Computed properties of KLiCdSe2 (P3m1)

This crystal was built from KLiCdS2 (P3m1; itself a constructed crystal) by replacing S by Se.

Method
VASP relaxed the cell in r2SCAN, with PBE PAW potentials (Li_sv, K_sv, Se, Cd), a 520 eV cutoff, Gaussian smearing of 0.02 eV. That geometry also served for the hybrid HSE06 (VASP).

Computing times, on virtual CPUs of a shared Intel Xeon server
Method | k-points | One run
r2SCAN (VASP) | 7×7×3 | 2 min on 1 CPU
LAK (VASP) | 7×7×3 | 2.4 min on 1 CPU
TM (VASP) | 7×7×3 | 13 min on 1 CPU
HSE06 (VASP) | 4×4×2 | 2 min on 2 CPUs
HSEsol (VASP) | 4×4×2 | 2 min on 2 CPUs
One run is the wall time to compute the 5-atom cell from scratch, at fixed geometry with those k-points, plus any analysis of its bands, orbitals and charges, which differs between methods.

For the thermal conductivity, force constants were fitted to randomly displaced supercells, with k-meshes of their own, for the phonons' Boltzmann equation with three-phonon, four-phonon and isotope scattering. The crystal is perfect, ordered and at its 0 K volume, and conduction and scattering by electrons are left out. With r2SCAN or PBEsol, half of about 90 measured crystals came within a fifth and nine in ten within a factor of 2, not counting the softest and most anharmonic, for which no value is given. Heat that tunnels between modes is added, by Wigner's formula. Where no program gave Born charges under r2SCAN, PBEsol's were used, which in eleven tests changed a value by up to 4%. A random alloy can conduct several times less than an ordered one, and tens of times less if its masses differ widely. A learned potential lacks long-range dipole forces, and is typically 10 to 25% from DFT.

Properties
Band gap (eV): r2SCAN gives 1.57, HSE06 gives 2.07
Formation energy (eV/atom): r2SCAN gives −1.204
Volume per atom (Å³): r2SCAN gives 26.30
Mean lattice thermal conductivity at 300 K (W/(m K)): r2SCAN gives 1.94

In r2SCAN the gap is direct; the valence edge is mainly Se p; the conduction edge is mainly Cd s and Se s. LDA in the program GPAW disagrees on the band gap, giving 0.83 eV. PBEsol in the program VASP disagrees on the band gap, giving 1.03 eV.

Stability
At 0 K, PBEsol in the program VASP finds no imaginary vibration at the zone centre.

Structure
data_KLiCdSe2
_symmetry_space_group_name_H-M 'P3m1'
_symmetry_Int_Tables_number 156
_cell_length_a 4.379
_cell_length_b 4.379
_cell_length_c 7.92
_cell_angle_alpha 90
_cell_angle_beta 90
_cell_angle_gamma 120
loop_
_atom_site_label
_atom_site_fract_x
_atom_site_fract_y
_atom_site_fract_z
Li1 0.3333 0.6667 0.34
Se1 0.3333 0.6667 0.7137
Se2 0.6667 0.3333 0.2616
K1 0 0 0.999
Cd1 0.6667 0.3333 0.5909